Relaxed surfaces of LiSbO3 (Pnna)

Miller indices refer to the conventional cell with roughly a = 5.2 Å, b = 4.9 Å, c = 8.5 Å. A slab's termination, or an adsorbate's site, needn't be the most stable one. Unless it was free, the lattice is the bulk crystal's, which may come from another functional.

A (010) slab (12 Li, 36 O and 12 Sb atoms), relaxed in r2SCAN:
60
Lattice="5.1971 0 0 0 8.5219 0 0 0 28.9554" pbc="T T F"
O 4.641 2.005 7.292
O 2.134 3.594 7.407
O 4.872 5.032 7.453
Li 1.072 1.674 8.062
Sb 3.892 3.367 8.271
Li 4.037 6.656 8.503
Sb 1.234 4.875 8.589
O 3.018 5.066 9.31
O 0.552 6.494 9.476
O 0.27 3.584 9.604
O 3.025 2.228 9.69
O 3.003 7.89 9.722
O 0.428 0.734 9.777
Sb 3.916 0.854 10.766
Li 1.34 2.515 10.807
Sb 1.329 7.763 10.788
Li 3.806 5.876 10.91
O 2.243 0.68 11.832
O 4.811 7.832 11.76
O 2.127 6.383 11.974
O 4.743 2.096 12.082
O 2.227 3.578 12.237
O 4.82 4.956 12.241
Sb 1.318 5.078 13.241
Li 1.3 1.633 13.257
Sb 3.918 3.455 13.255
Li 3.97 6.951 13.273
O 0.409 3.595 14.272
O 3.004 4.963 14.257
O 0.495 6.423 14.442
O 3.093 2.162 14.514
O 0.405 0.702 14.698
O 3.008 7.856 14.684
Sb 3.916 0.817 15.714
Li 1.371 2.69 15.683
Li 3.898 5.894 15.699
Sb 1.319 7.716 15.701
O 2.221 0.695 16.714
O 4.825 7.839 16.718
O 2.144 6.357 16.873
O 4.725 2.122 16.981
O 4.841 4.941 17.124
O 2.212 3.571 17.196
Li 1.208 1.615 18.046
Li 3.939 6.776 18.148
Sb 3.928 3.502 18.167
Sb 1.317 5.115 18.189
O 0.404 3.629 19.233
O 3.027 4.995 19.178
O 0.427 6.489 19.265
O 2.868 7.845 19.351
O 3.151 2.233 19.48
O 0.42 0.805 19.645
Sb 3.833 0.614 20.367
Li 1.438 2.395 20.452
Sb 1.293 7.628 20.685
Li 3.671 5.935 20.894
O 2.274 0.771 21.503
O 4.733 7.855 21.549
O 2.042 6.266 21.663
